Relaxed point defects in Nb2O5 (I4/mmm)

Each is one defect in a periodic cell, named by the atoms that it adds and removes. Nearby atoms may have rearranged, and its site needn't be the most stable one. Unless it was free, the lattice is the bulk crystal's, which may come from another functional.

One interstitial He atom (HeNb32O80), relaxed in r2SCAN with the lattice free:
113
Lattice="-0.0001 -0.0002 7.6239 10.2196 -10.2219 17.154 10.2196 10.2209 17.1535" pbc="T T T"
O 2.935 0.007 5.707
Nb 2.664 0.008 7.533
O 4.272 -1.405 7.63
O 4.27 1.425 7.628
O 2.933 0.01 9.519
Nb 2.663 0.007 11.345
Nb 5.421 -2.754 11.449
O 4.271 -1.405 11.44
O 4.27 1.425 11.441
Nb 5.421 2.772 11.449
Nb 7.435 -4.768 13.353
O 5.896 -3.029 13.355
O 5.897 3.047 13.354
Nb 7.435 4.788 13.354
O 7.168 -4.292 15.261
Nb 5.422 -2.753 15.261
O 7.086 -1.396 15.261
Nb 8.165 0.01 15.262
O 7.084 1.413 15.262
Nb 5.421 2.772 15.26
O 7.159 4.312 15.26
O 8.78 -5.923 17.166
Nb 7.435 -4.769 17.168
O 8.792 -3.102 17.179
O 5.897 -3.03 17.166
Nb 10.198 -2.023 17.171
O 8.839 0.01 17.167
Nb 10.198 2.044 17.167
O 5.895 3.048 17.166
O 8.793 3.123 17.166
Nb 7.436 4.787 17.166
O 8.785 5.936 17.158
O 10.198 -7.265 19.049
O 10.198 7.274 19.048
O 7.155 -4.294 19.073
O 7.083 -1.393 19.073
O 10.198 -1.342 19.073
Nb 8.164 0.01 19.073
O 7.085 1.415 19.073
O 10.198 1.372 19.073
O 7.161 4.312 19.072
Nb 10.198 -7.531 20.877
Nb 10.197 7.545 20.875
O 11.627 -8.785 20.957
O 8.781 -5.922 20.964
O 11.615 -5.923 20.964
O 8.792 -3.101 20.967
O 11.603 -3.102 20.967
Nb 10.198 -2.022 20.976
O 8.838 0.011 20.979
O 11.557 0.01 20.979
Nb 10.197 2.043 20.98
O 8.794 3.124 20.981
O 11.603 3.122 20.981
O 8.782 5.939 20.971
O 11.611 5.936 20.971
O 11.627 8.8 20.952
O 10.197 -7.258 22.862
He 10.197 -4.553 22.879
O 13.228 -4.292 22.885
O 10.198 -1.355 22.885
O 13.31 -1.396 22.885
Nb 12.23 0.009 22.885
O 10.198 1.367 22.885
O 13.311 1.413 22.885
O 13.236 4.311 22.884
O 10.198 7.276 22.86
Nb 10.197 -7.532 24.689
Nb 10.199 7.545 24.687
O 11.627 -8.786 24.764
O 14.413 -5.997 24.788
O 11.615 -5.923 24.79
Nb 12.96 -4.769 24.792
O 11.603 -3.102 24.803
O 14.5 -3.029 24.79
O 11.557 0.011 24.791
O 14.498 3.047 24.79
O 11.602 3.124 24.79
Nb 12.961 4.787 24.79
O 11.614 5.938 24.782
O 14.413 6.015 24.791
O 11.628 8.8 24.766
O 13.241 -4.294 26.696
Nb 14.975 -2.754 26.696
O 13.313 -1.394 26.697
Nb 12.232 0.01 26.697
O 13.311 1.415 26.698
Nb 14.974 2.771 26.696
O 13.235 4.312 26.696
O 14.413 -5.996 28.606
Nb 12.961 -4.769 28.601
O 14.499 -3.03 28.603
O 14.5 3.048 28.602
Nb 12.959 4.787 28.602
O 14.41 6.017 28.603
Nb 17.732 0.008 30.405
O 16.202 -4.206 30.509
Nb 14.973 -2.754 30.508
O 16.124 -1.406 30.499
O 16.126 1.424 30.501
Nb 14.974 2.772 30.508
O 16.202 4.225 30.512
O 17.461 0.006 32.39
Nb 17.732 0.006 34.217
O 16.205 -4.205 34.321
O 16.125 -1.406 34.314
O 18.988 -1.422 34.296
O 16.126 1.424 34.312
O 18.988 1.435 34.294
O 16.202 4.225 34.318
O 17.462 0.009 36.202
O 18.988 -1.421 38.107
O 18.988 1.436 38.11
